Relaxed structures from a DFT study of interstitial H near the interface of Si3N4 on the polar faces of GaN

They can include metastable forms and reference structures, such as a clean host or a free molecule. Learned potentials proposed many of the starting structures, and made any amorphous part.

A periodic cell (Ga75H22N146Si50, charge +1), relaxed in r2SCAN:
293
Lattice="11.4786 0 0 -0.4415 11.4701 0 -0.2932 -0.2245 23.9293" pbc="T T T"
H 7.26 10.225 0.016
N 10.178 1.191 0.461
N 9.176 4.335 0.704
N 4.312 11.037 0.747
N 1.689 0.374 0.839
N 6.994 1.914 0.789
N 3.859 2.678 0.842
N 6.147 4.941 0.78
N -0.029 6.486 0.787
N 10.541 9.572 0.833
N 0.773 3.504 0.918
N 3.035 5.732 0.872
N 5.263 8.034 0.903
N 2.146 8.781 0.872
N 8.309 7.314 0.967
N 7.426 10.353 1.004
Ga 8.729 2.438 1.282
Ga 9.246 10.909 1.338
Ga 6.526 0.215 1.442
Ga 3.379 0.843 1.446
Ga 0.421 1.597 1.412
Ga 5.707 3.124 1.431
Ga 4.733 6.229 1.427
Ga 0.896 10.085 1.381
Ga 2.607 4.048 1.515
Ga 10.928 4.774 1.541
Ga 7.854 5.52 1.498
Ga 1.803 7.032 1.451
Ga 10.127 7.804 1.464
Ga 3.84 9.269 1.459
Ga 6.983 8.571 1.578
N 8.794 2.466 3.288
N 9.217 10.904 3.313
N 6.536 0.162 3.396
N 3.481 0.912 3.4
N 0.36 1.699 3.37
N 5.661 3.225 3.381
N 2.578 3.96 3.444
N 10.957 4.767 3.433
N 7.88 5.511 3.41
N 4.813 6.279 3.396
N 1.695 7.029 3.435
N 10.101 7.813 3.394
N 3.923 9.334 3.418
N 0.808 10.099 3.395
N 7.003 8.576 3.479
Ga 1.692 0.406 4.004
Ga 10.092 1.198 4.011
Ga 7.011 1.953 3.973
Ga 3.91 2.689 4.042
Ga 0.813 3.46 4.043
Ga 9.197 4.221 4.034
Ga 6.099 4.998 4.035
Ga 3.031 5.766 4.027
Ga 2.128 8.834 4.012
Ga 10.539 9.626 4.008
Ga 7.454 10.393 4.014
Ga -0.051 6.557 4.066
Ga 8.342 7.303 4.054
Ga 5.221 8.057 4.061
Ga 4.347 11.114 4.053
N 7.008 1.964 5.942
N 1.695 0.439 5.978
N 10.094 1.204 5.974
N 3.909 2.719 5.992
N 0.816 3.485 5.99
N 9.208 4.25 5.975
N 6.116 5.011 5.976
N 3.03 5.776 5.984
N -0.069 6.557 6.007
N 8.337 7.322 5.988
N 5.228 8.071 6.001
N 2.133 8.855 5.981
N 10.528 9.631 5.966
N 7.453 10.394 5.967
N 4.346 11.14 6.004
Ga 6.559 0.188 6.602
Ga 3.452 0.944 6.626
Ga 0.384 1.706 6.637
Ga 8.76 2.467 6.603
Ga 5.677 3.224 6.601
Ga 2.585 3.998 6.62
Ga 10.981 4.764 6.612
Ga 7.879 5.534 6.585
Ga 4.789 6.282 6.613
Ga 1.718 7.069 6.599
Ga 10.101 7.86 6.614
Ga 6.999 8.608 6.583
Ga 3.895 9.351 6.608
Ga 0.816 10.131 6.622
Ga 9.213 10.892 6.618
N 7.878 5.562 8.522
N 1.722 7.082 8.545
N 6.996 8.623 8.529
N 6.55 0.191 8.568
N 3.45 0.964 8.584
N 0.391 1.72 8.61
N 8.758 2.49 8.554
N 5.671 3.234 8.556
N 2.583 4.01 8.579
N 10.995 4.781 8.564
N 4.793 6.284 8.561
N 10.108 7.9 8.564
N 3.899 9.351 8.555
N 0.822 10.147 8.601
N 9.213 10.906 8.578
Ga 9.204 4.296 9.129
Ga -0.05 6.599 9.132
Ga 8.333 7.355 9.123
Ga 5.238 8.078 9.141
Ga 10.088 1.223 9.193
Ga 6.993 1.975 9.192
Ga 3.905 2.745 9.218
Ga 0.836 3.506 9.244
Ga 6.127 5.014 9.165
Ga 3.018 5.797 9.198
Ga 2.139 8.855 9.209
Ga 7.444 10.392 9.184
Ga 4.32 11.137 9.164
Ga 1.713 0.443 9.28
Ga 10.548 9.678 9.27
N 8.344 7.393 11.043
N 10.066 1.254 11.132
N 9.197 4.352 11.054
N 6.139 4.999 11.122
N 3.012 5.812 11.149
N -0.056 6.648 11.055
N 5.252 8.053 11.085
N 4.277 11.104 11.107
N 6.992 1.971 11.167
N 3.906 2.766 11.181
N 0.831 3.535 11.247
N 2.153 8.843 11.169
N 7.432 10.4 11.156
N 1.73 0.45 11.276
N 10.558 9.757 11.305
Ga 10.963 4.879 11.629
Ga 6.479 0.161 11.694
Ga 8.776 2.574 11.683
Ga 7.871 5.638 11.7
Ga 4.798 6.264 11.714
Ga 10.095 7.914 11.712
Ga 6.999 8.6 11.706
Ga 3.938 9.294 11.724
Ga 3.507 0.978 11.844
Ga 0.348 1.723 11.847
Ga 5.675 3.237 11.78
Ga 1.681 7.064 11.792
Ga 9.132 11.01 11.843
Ga 2.609 4.062 11.903
Ga 0.928 10.121 11.964
H 0.179 1.524 13.383
N 6.083 -0.023 13.523
H 3.891 1.185 13.461
N 8.945 2.973 13.537
N 10.789 5.231 13.562
N 8.075 5.804 13.62
N 5.003 6.126 13.629
N 10.001 7.852 13.618
N 6.983 8.305 13.615
N 1.409 7.169 13.723
N 4.069 8.711 13.739
N 2.96 4.277 13.783
N 9.018 0.018 13.902
N 5.574 3.175 13.885
N 1.566 9.876 13.906
H -0.02 4.564 13.973
Si 9.143 4.598 14.046
H 6.547 3.408 14.114
Si 8.41 7.437 14.134
H 4.287 9.66 14.085
Si -0.212 6.861 14.224
Si 5.497 7.63 14.203
H 0.411 2.676 14.389
Si 4.551 4.669 14.37
Si 2.378 8.401 14.423
Si 5.542 1.333 14.51
H 9.311 10.993 14.456
Si 6.955 11.193 14.568
Si 8.805 1.726 14.677
N 0.523 3.41 15.098
N 7.222 1.384 15.232
Si 2.155 3.892 15.213
Si 0.874 10.692 15.163
N 1.495 0.895 15.452
N 9.182 4.354 15.718
N 10.662 10.679 15.658
N 4.649 0.495 15.894
N 10.055 1.843 15.894
N 3.352 2.778 15.865
N 5.704 7.654 15.948
N 8.495 7.865 15.855
N 6.625 10.198 15.893
N -0.378 6.785 15.978
Si 10.579 3.457 16.105
N 4.678 4.886 16.141
N 2.795 8.15 16.131
Si -0.121 0.844 16.259
Si 2.995 1.21 16.274
H 9.056 5.165 16.306
N 1.928 5.25 16.318
Si 7.076 8.623 16.424
Si 4.349 8.007 16.848
N 1.328 10.189 16.792
Si 9.853 7.607 16.872
Si 5.347 10.944 16.863
H 6.38 2.132 17.009
Si 4.492 3.374 17.016
Si 0.469 5.686 17.058
Si 3.371 5.391 17.183
Si -0.316 10.241 17.267
Si 2.591 9.398 17.442
N 4.325 9.655 17.457
N 11.043 4.173 17.564
N 5.673 2.394 17.705
H 6.882 6.207 17.821
N 2.557 1.402 17.929
N 10.46 8.891 17.934
N -0.12 0.35 17.984
N 6.952 0.192 18.13
N 9.503 6.46 18.091
N 7.22 8.848 18.122
N 3.418 4.05 18.238
N 3.763 6.793 18.164
H 2.014 0.656 18.338
N 0.773 6.563 18.546
H 8.696 2.013 18.723
Si 8.002 6.039 18.765
Si 7.488 10.438 18.838
Si 9.924 3.85 18.91
Si 2.586 2.765 18.968
Si 5.977 1.31 19.102
N 9.614 2.171 19.135
Si 2.223 7.256 19.15
N 2.196 8.968 19.1
N 8.258 4.404 19.189
Si 10.7 6.515 19.35
Si 10.427 0.679 19.441
N 9.098 10.642 19.487
Si 10.247 9.263 19.645
Si 6.71 8.231 19.688
N 5.026 0.017 19.885
Si 4.527 6.411 19.948
N 1.13 2.928 19.978
N 10.697 4.937 20.032
N 3.701 2.382 20.186
N 5.484 4.955 20.155
N 7.649 6.918 20.219
N 5.106 8.017 20.162
N 6.355 2.514 20.328
N 6.746 9.868 20.279
Si 7.116 4.048 20.407
N 10.123 7.721 20.379
N 2.194 0.295 20.496
N 2.87 6.352 20.47
Si 1.824 10.027 20.499
N 0.105 9.836 20.57
Si 4.866 3.414 20.74
Si 4.898 9.829 20.741
Si 3.812 0.777 20.773
Si 0.53 4.291 20.788
Si 1.154 1.496 21.126
N 11.02 0.864 21.179
H -0.258 10.599 21.152
H 2.59 6.516 21.433
Si 8.817 7.382 21.489
N 3.247 9.856 21.55
H 0.147 8.284 21.813
Si 7.336 10.137 21.907
N 8.392 0.32 22.143
N 7.392 4.275 22.145
N 8.301 8.788 22.252
N 4.539 3.652 22.407
N 0.652 4.833 22.383
N 9.525 6.012 22.448
N 0.578 7.592 22.409
N 5.595 10.174 22.356
H 7.598 0.833 22.547
N 4.109 0.921 22.451
N 10.174 3.004 22.52
Si 9.84 1.215 22.55
N 1.698 2.306 22.554
H 5.555 6.093 22.576
Si 8.969 4.358 22.877
Si 4.087 10.793 22.935
Si 5.825 4.69 22.977
Si -0.282 6.25 22.968
Si 3.471 2.389 23.057
H 1.193 8.038 23.117
Si 0.399 3.302 23.158
H 10.194 9.292 23.742
H 5.005 7.855 23.814
H 7.997 7.207 23.883

A periodic cell (Ga75H22N146Si50, net moment 1 μB), relaxed in r2SCAN:
293
Lattice="11.4786 0 0 -0.4415 11.4701 0 -0.2932 -0.2245 23.9293" pbc="T T T"
H 7.243 10.209 0.013
N 10.164 1.161 0.473
N 9.163 4.324 0.711
N 4.306 11.023 0.733
N 1.682 0.354 0.846
N 6.988 1.904 0.798
N 3.848 2.664 0.826
N 6.135 4.929 0.779
N -0.038 6.472 0.765
N 10.528 9.547 0.824
N 0.755 3.47 0.891
N 3.034 5.713 0.891
N 5.254 8.016 0.892
N 2.142 8.768 0.869
N 8.294 7.294 0.961
N 7.412 10.335 1.001
Ga 8.733 2.429 1.261
Ga 9.231 10.896 1.323
Ga 6.524 0.206 1.431
Ga 3.375 0.838 1.425
Ga 0.405 1.593 1.389
Ga 5.692 3.113 1.413
Ga 4.732 6.204 1.423
Ga 1.75 6.954 1.422
Ga 10.123 7.762 1.43
Ga 0.837 10.1 1.394
Ga 2.576 4.016 1.482
Ga 10.923 4.756 1.506
Ga 7.847 5.498 1.491
Ga 3.888 9.275 1.458
Ga 6.984 8.553 1.565
N 8.787 2.448 3.284
N 9.211 10.882 3.307
N 6.527 0.143 3.391
N 3.474 0.895 3.388
N 0.354 1.676 3.363
N 5.651 3.211 3.373
N 2.566 3.942 3.426
N 10.953 4.749 3.416
N 7.87 5.495 3.409
N 4.807 6.265 3.393
N 1.686 7.025 3.406
N 10.091 7.794 3.377
N 3.901 9.315 3.394
N 0.807 10.068 3.378
N 6.992 8.56 3.47
Ga 1.686 0.392 3.988
Ga 10.084 1.181 3.999
Ga 7.005 1.94 3.957
Ga 3.9 2.677 4.027
Ga 0.803 3.442 4.026
Ga 9.194 4.204 4.019
Ga 6.094 4.98 4.029
Ga 3.021 5.748 4
Ga -0.062 6.537 4.045
Ga 8.335 7.285 4.042
Ga 2.119 8.809 4.024
Ga 10.525 9.6 3.994
Ga 7.448 10.377 4.005
Ga 4.338 11.103 4.042
Ga 5.215 8.038 4.053
N 7.002 1.949 5.933
N 1.69 0.42 5.964
N 10.088 1.187 5.965
N 3.902 2.703 5.981
N 0.811 3.468 5.979
N 9.204 4.236 5.966
N 6.109 4.996 5.972
N 3.022 5.762 5.965
N -0.072 6.542 5.991
N 8.332 7.308 5.98
N 5.22 8.059 5.991
N 2.13 8.839 5.977
N 10.525 9.614 5.953
N 7.448 10.378 5.96
N 4.34 11.122 5.992
Ga 6.554 0.174 6.594
Ga 3.447 0.929 6.617
Ga 0.379 1.69 6.625
Ga 8.756 2.452 6.593
Ga 5.671 3.208 6.593
Ga 2.579 3.983 6.609
Ga 10.977 4.748 6.601
Ga 7.874 5.518 6.578
Ga 4.781 6.266 6.604
Ga 1.712 7.048 6.594
Ga 10.097 7.843 6.605
Ga 6.995 8.593 6.578
Ga 3.893 9.337 6.608
Ga 0.809 10.116 6.618
Ga 9.209 10.877 6.611
N 8.756 2.477 8.545
N 5.667 3.221 8.549
N 7.875 5.548 8.515
N 1.721 7.066 8.538
N 6.994 8.611 8.523
N 6.547 0.178 8.561
N 3.448 0.949 8.573
N 0.389 1.707 8.598
N 2.581 3.998 8.569
N 10.994 4.768 8.554
N 4.79 6.271 8.553
N 10.107 7.885 8.555
N 3.897 9.338 8.55
N 0.819 10.13 8.591
N 9.21 10.891 8.571
Ga 9.204 4.284 9.124
Ga -0.052 6.584 9.13
Ga 8.332 7.341 9.12
Ga 5.236 8.063 9.141
Ga 10.086 1.21 9.188
Ga 6.991 1.964 9.187
Ga 3.901 2.73 9.216
Ga 0.835 3.493 9.239
Ga 6.125 5.001 9.164
Ga 3.018 5.782 9.199
Ga 2.138 8.84 9.207
Ga 7.441 10.38 9.184
Ga 4.318 11.125 9.166
Ga 1.709 0.428 9.272
Ga 10.545 9.663 9.27
N 9.2 4.343 11.048
N 8.346 7.381 11.037
N 10.065 1.244 11.125
N 6.14 4.987 11.121
N 3.015 5.8 11.148
N -0.053 6.636 11.05
N 5.254 8.04 11.082
N 4.279 11.093 11.104
N 6.994 1.965 11.159
N 3.904 2.752 11.174
N 0.834 3.524 11.241
N 2.155 8.831 11.162
N 7.43 10.392 11.156
N 1.722 0.434 11.253
N 10.557 9.743 11.299
Ga 10.967 4.868 11.635
Ga 6.477 0.158 11.696
Ga 8.779 2.566 11.683
Ga 7.875 5.626 11.705
Ga 4.8 6.253 11.723
Ga 10.097 7.9 11.716
Ga 7.002 8.588 11.707
Ga 3.94 9.284 11.727
Ga 0.351 1.709 11.841
Ga 5.67 3.223 11.78
Ga 1.683 7.053 11.796
Ga 9.133 11.002 11.848
Ga 3.493 0.961 11.859
Ga 2.613 4.049 11.913
Ga 0.93 10.109 11.964
H 3.774 1.134 13.439
H 0.189 1.51 13.376
N 6.105 0.016 13.529
N 8.959 2.969 13.532
N 10.8 5.223 13.563
N 8.085 5.793 13.621
N 5.014 6.12 13.634
N 10.008 7.84 13.617
N 6.994 8.294 13.611
N 1.415 7.165 13.72
N 4.079 8.709 13.731
N 2.965 4.282 13.788
N 9.041 0.015 13.898
N 5.582 3.165 13.893
N 1.571 9.87 13.893
H -0.012 4.555 13.985
H 6.556 3.416 14.102
Si 9.158 4.592 14.056
Si 8.42 7.428 14.145
H 4.291 9.654 14.09
Si -0.203 6.854 14.237
Si 5.507 7.627 14.211
H 0.427 2.677 14.411
Si 4.552 4.67 14.389
Si 2.385 8.398 14.427
H 9.336 10.992 14.459
Si 5.612 1.356 14.558
Si 6.98 11.195 14.571
Si 8.844 1.728 14.682
N 0.533 3.42 15.108
Si 2.163 3.904 15.229
Si 0.885 10.693 15.153
N 7.268 1.387 15.252
N 1.518 0.896 15.44
N 10.675 10.689 15.641
N 9.195 4.347 15.724
N 4.683 0.513 15.889
N 10.085 1.848 15.893
N 3.365 2.784 15.864
N 5.716 7.66 15.949
N 8.506 7.853 15.859
N 6.643 10.198 15.887
N -0.37 6.779 15.982
Si 10.597 3.465 16.136
N 2.81 8.153 16.123
N 4.682 4.89 16.154
Si -0.094 0.847 16.264
Si 3.016 1.214 16.268
H 9.048 5.146 16.325
N 1.938 5.263 16.327
Si 7.094 8.623 16.43
N 1.334 10.177 16.77
Si 9.865 7.594 16.893
Si 4.358 8.005 16.856
Si 5.367 10.946 16.87
H 6.405 2.162 17.035
Si 4.49 3.378 17.035
Si 0.479 5.694 17.088
Si 3.374 5.396 17.21
Si -0.31 10.238 17.256
Si 2.598 9.403 17.442
N 4.334 9.663 17.44
N 11.063 4.18 17.586
N 5.679 2.404 17.716
H 6.922 6.197 17.831
N 2.594 1.383 17.921
N 10.461 8.897 17.921
N -0.101 0.347 17.973
N 6.959 0.199 18.128
N 9.532 6.453 18.111
N 7.247 8.864 18.118
N 3.41 4.041 18.245
N 3.782 6.805 18.169
H 2.053 0.634 18.329
N 0.789 6.598 18.551
H 8.742 2.028 18.668
Si 8.036 6.026 18.786
Si 7.512 10.455 18.839
Si 2.563 2.747 18.978
Si 9.986 3.853 18.995
Si 5.982 1.314 19.113
N 9.635 2.168 19.135
N 2.212 8.991 19.092
N 8.287 4.397 19.221
Si 2.234 7.277 19.186
Si 10.45 0.687 19.442
Si 10.73 6.493 19.408
N 9.117 10.654 19.473
Si 10.254 9.259 19.64
Si 6.756 8.243 19.686
N 5.04 0.012 19.89
N 1.099 2.855 19.938
Si 4.557 6.448 19.967
N 10.751 4.924 20.083
N 5.151 8.05 20.14
N 3.716 2.375 20.175
N 5.492 4.966 20.162
N 7.653 6.912 20.23
N 6.358 2.518 20.335
N 6.777 9.883 20.279
Si 7.126 4.05 20.417
N 10.093 7.737 20.365
N 2.204 0.281 20.501
N 2.947 6.487 20.515
N 0.107 9.848 20.547
Si 1.824 10.019 20.505
Si 4.864 3.423 20.731
Si 0.836 4.479 20.671
Si 4.918 9.821 20.733
Si 3.814 0.773 20.766
Si 1.142 1.504 21.088
H -0.259 10.614 21.124
N 11.015 0.848 21.19
H 2.565 6.625 21.452
Si 8.836 7.372 21.504
N 3.264 9.846 21.556
Si 7.351 10.129 21.909
H 0.255 8.313 22.005
N 8.386 0.311 22.148
N 7.38 4.272 22.159
N 0.721 7.46 22.279
N 8.3 8.778 22.276
N 4.121 0.919 22.448
N 4.527 3.65 22.404
N 0.646 4.778 22.398
N 5.61 10.166 22.358
H 7.582 0.834 22.512
Si 9.828 1.214 22.534
N 1.69 2.273 22.544
N 9.522 6.006 22.465
N 10.113 2.968 22.553
H 5.54 6.093 22.591
Si 8.975 4.356 22.866
Si -0.204 6.239 22.883
Si 4.099 10.791 22.908
Si 3.444 2.382 23.029
Si 5.818 4.684 22.966
Si 0.366 3.286 23.102
H 10.18 9.272 23.732
H 5.006 7.833 23.802
H 1.763 8.409 23.772
H 7.989 7.172 23.875

A periodic cell (Ga75H22N146Si50, net moment 1 μB), relaxed in r2SCAN:
293
Lattice="11.4786 0 0 -0.4415 11.4701 0 -0.2932 -0.2245 23.9293" pbc="T T T"
H 7.185 10.288 0.024
N 10.157 1.208 0.445
N 9.138 4.339 0.712
N 1.673 0.395 0.831
N 6.968 1.931 0.807
N 3.826 2.705 0.842
N 0.744 3.544 0.844
N 6.102 4.959 0.767
N -0.086 6.497 0.789
N 10.512 9.578 0.822
N 4.305 11.062 0.777
N 3.015 5.762 0.88
N 5.233 8.055 0.891
N 2.121 8.811 0.864
N 8.269 7.322 0.959
N 7.402 10.375 1.01
Ga 0.399 1.653 1.348
Ga 8.711 2.449 1.263
Ga 9.217 10.941 1.313
Ga 3.364 0.877 1.433
Ga 5.675 3.146 1.415
Ga 4.719 6.239 1.418
Ga 1.73 6.983 1.431
Ga 0.807 10.157 1.406
Ga 6.518 0.242 1.468
Ga 2.561 4.061 1.479
Ga 10.889 4.761 1.52
Ga 7.814 5.522 1.48
Ga 10.077 7.809 1.458
Ga 3.887 9.316 1.487
Ga 6.967 8.592 1.561
N 0.343 1.714 3.334
N 8.774 2.473 3.281
N 9.201 10.914 3.299
N 6.515 0.171 3.414
N 3.457 0.925 3.391
N 5.637 3.238 3.374
N 2.549 3.978 3.419
N 10.935 4.775 3.418
N 7.853 5.521 3.399
N 4.791 6.294 3.387
N 1.666 7.062 3.394
N 10.071 7.825 3.386
N 3.884 9.342 3.408
N 0.791 10.1 3.375
N 6.977 8.59 3.467
Ga 1.668 0.429 3.987
Ga 10.077 1.212 3.993
Ga 6.992 1.971 3.968
Ga 3.884 2.709 4.027
Ga 0.79 3.469 4.028
Ga 9.174 4.229 4.021
Ga 6.077 5.007 4.028
Ga 3.007 5.779 4.001
Ga -0.081 6.564 4.048
Ga 8.312 7.309 4.045
Ga 2.1 8.842 4.033
Ga 10.508 9.633 4.001
Ga 7.439 10.404 4.01
Ga 5.204 8.063 4.058
Ga 4.322 11.135 4.053
N 6.992 1.97 5.936
N 1.675 0.441 5.958
N 10.08 1.208 5.957
N 3.889 2.725 5.977
N 0.799 3.488 5.974
N 9.191 4.254 5.961
N 6.096 5.016 5.967
N 3.008 5.785 5.958
N -0.084 6.561 5.986
N 8.32 7.326 5.977
N 5.209 8.079 5.99
N 2.115 8.859 5.977
N 10.513 9.635 5.952
N 7.44 10.398 5.96
N 4.327 11.143 5.995
Ga 6.544 0.192 6.597
Ga 3.433 0.95 6.62
Ga 0.367 1.711 6.63
Ga 8.747 2.47 6.595
Ga 5.658 3.227 6.595
Ga 2.567 4.004 6.609
Ga 10.964 4.766 6.602
Ga 7.862 5.535 6.578
Ga 4.769 6.285 6.604
Ga 1.698 7.068 6.597
Ga 10.085 7.863 6.607
Ga 6.985 8.612 6.581
Ga 3.881 9.357 6.61
Ga 0.796 10.138 6.623
Ga 9.2 10.899 6.614
N 8.75 2.486 8.542
N 5.658 3.228 8.544
N 10.984 4.779 8.549
N 7.868 5.556 8.509
N 4.78 6.28 8.546
N 1.711 7.077 8.534
N 6.988 8.621 8.52
N 3.887 9.35 8.545
N 6.539 0.188 8.557
N 3.438 0.959 8.571
N 0.38 1.719 8.597
N 2.571 4.008 8.562
N 10.1 7.897 8.551
N 0.809 10.142 8.589
N 9.205 10.904 8.569
Ga 9.196 4.292 9.128
Ga -0.062 6.593 9.132
Ga 8.325 7.347 9.117
Ga 5.227 8.074 9.134
Ga 10.079 1.221 9.196
Ga 6.985 1.972 9.187
Ga 3.891 2.741 9.217
Ga 0.827 3.505 9.242
Ga 6.118 5.008 9.159
Ga 3.007 5.791 9.196
Ga 2.128 8.851 9.208
Ga 7.436 10.392 9.184
Ga 4.31 11.135 9.169
Ga 1.7 0.438 9.278
Ga 10.537 9.674 9.276
N 9.195 4.341 11.047
N -0.061 6.635 11.048
N 8.343 7.375 11.028
N 10.062 1.247 11.13
N 6.137 4.983 11.107
N 3.005 5.8 11.139
N 5.248 8.044 11.065
N 7.43 10.396 11.148
N 4.275 11.095 11.102
N 6.992 1.963 11.152
N 3.894 2.754 11.168
N 0.828 3.528 11.236
N 2.149 8.83 11.155
N 1.714 0.434 11.252
N 10.551 9.745 11.299
Ga 10.96 4.868 11.641
Ga 6.475 0.157 11.699
Ga 8.773 2.567 11.693
Ga 7.869 5.623 11.707
Ga 4.795 6.253 11.699
Ga 10.091 7.901 11.714
Ga 7 8.589 11.688
Ga 3.934 9.284 11.727
Ga 0.349 1.714 11.847
Ga 5.665 3.217 11.77
Ga 1.676 7.054 11.795
Ga 3.486 0.962 11.86
Ga 2.605 4.052 11.919
Ga 9.13 11.005 11.859
Ga 0.93 10.105 11.971
H 3.755 1.118 13.434
H 0.201 1.534 13.384
N 6.117 0.008 13.531
N 8.957 2.966 13.541
N 10.799 5.212 13.568
N 8.085 5.78 13.621
N 5.015 6.111 13.594
N 10.001 7.83 13.611
N 6.995 8.288 13.576
N 1.409 7.149 13.715
N 4.075 8.7 13.706
N 2.962 4.279 13.79
N 9.05 0.017 13.902
N 5.587 3.142 13.858
N 1.572 9.847 13.886
H -0.009 4.551 13.994
H 6.56 3.396 14.073
Si 9.159 4.585 14.072
Si 8.408 7.421 14.13
H 4.285 9.637 14.087
Si -0.209 6.848 14.234
Si 5.508 7.619 14.176
H 0.443 2.693 14.448
Si 4.565 4.657 14.352
Si 2.396 8.368 14.432
H 9.346 10.991 14.463
Si 5.62 1.343 14.558
Si 6.991 11.187 14.58
Si 8.853 1.73 14.699
N 0.551 3.434 15.146
Si 0.877 10.659 15.149
N 7.274 1.38 15.26
Si 2.183 3.916 15.256
N 1.519 0.86 15.453
N 10.66 10.686 15.62
N 9.209 4.348 15.743
N 8.483 7.839 15.841
N 4.678 0.495 15.877
N 10.102 1.863 15.909
N 3.364 2.755 15.853
N 5.723 7.646 15.885
N 6.656 10.186 15.892
N -0.376 6.782 15.979
N 4.728 4.835 16.086
N 2.838 8.088 16.109
Si 10.618 3.485 16.178
Si -0.092 0.833 16.26
Si 3.016 1.191 16.267
H 9.03 5.139 16.346
N 1.985 5.274 16.374
Si 7.063 8.593 16.419
N 1.3 10.081 16.745
Si 9.826 7.573 16.866
Si 4.399 7.94 16.866
Si 5.34 10.907 16.859
Si 4.547 3.341 16.977
H 6.451 2.091 17.051
Si 0.529 5.765 17.111
Si 3.468 5.391 17.201
Si -0.334 10.207 17.227
Si 2.593 9.318 17.416
N 4.325 9.623 17.403
N -0.378 4.234 17.613
N 5.718 2.375 17.705
N 2.592 1.355 17.924
H 6.876 6.049 17.866
N 10.328 8.92 17.879
N -0.123 0.307 17.971
N 6.891 0.145 18.135
N 9.456 6.463 18.11
N 4.063 6.719 18.088
N 7.117 8.778 18.133
N 3.512 4.001 18.203
H 2.134 0.583 18.388
N 0.668 6.79 18.514
H 8.808 2.164 18.684
Si 7.997 5.993 18.821
Si 7.386 10.379 18.846
Si 2.683 2.732 18.957
Si 5.932 1.281 19.128
N 9.72 2.219 19.132
Si 10.13 3.907 19.078
N 2.237 9.011 19.059
Si 10.414 0.677 19.413
N 8.41 4.43 19.374
Si 10.665 6.555 19.358
N 8.992 10.676 19.456
Si 1.849 7.415 19.623
Si 10.076 9.282 19.56
Si 6.553 8.134 19.707
Si 4.337 6.272 19.823
N 5.042 -0.049 19.929
N 1.322 3.061 20.008
N 3.821 2.248 20.125
N 10.993 5.04 20.079
N 5.459 4.887 20.16
N 2.593 5.901 20.218
N 7.582 6.898 20.25
N 6.418 2.466 20.35
N 4.955 7.919 20.26
N 6.701 9.764 20.308
Si 7.131 4.022 20.434
N 10.038 7.781 20.375
N -0.034 9.941 20.41
N 2.151 0.227 20.579
Si 1.798 9.849 20.606
Si 4.902 3.338 20.743
Si 1.163 4.735 20.651
Si 3.792 0.653 20.818
Si 4.887 9.796 20.801
N 11.022 0.913 21.143
Si 1.176 1.564 21.075
N 1.471 8.161 21.138
H -0.399 10.466 21.212
Si 8.758 7.385 21.49
N 3.31 9.977 21.637
Si 7.343 10.12 21.911
H 1.783 7.715 21.982
N 8.411 0.312 22.11
N 7.333 4.24 22.185
N 8.298 8.781 22.312
H 7.595 0.843 22.434
N 4.499 3.65 22.395
N 0.725 4.964 22.381
N 9.434 5.977 22.444
N 5.644 10.197 22.419
N 4.116 0.958 22.491
Si 9.841 1.259 22.497
N 1.684 2.35 22.544
N 10.133 3.038 22.52
H 5.519 6.114 22.57
H -0.028 7.573 22.56
Si 8.915 4.334 22.867
Si 5.775 4.706 22.944
Si 3.435 2.411 23.045
Si 0.389 3.409 23.045
Si -0.389 6.218 22.95
Si 4.144 10.855 22.958
H 10.132 9.293 23.731
H 4.986 7.879 23.801
H 1.873 8.626 23.776
H 7.965 7.221 23.875
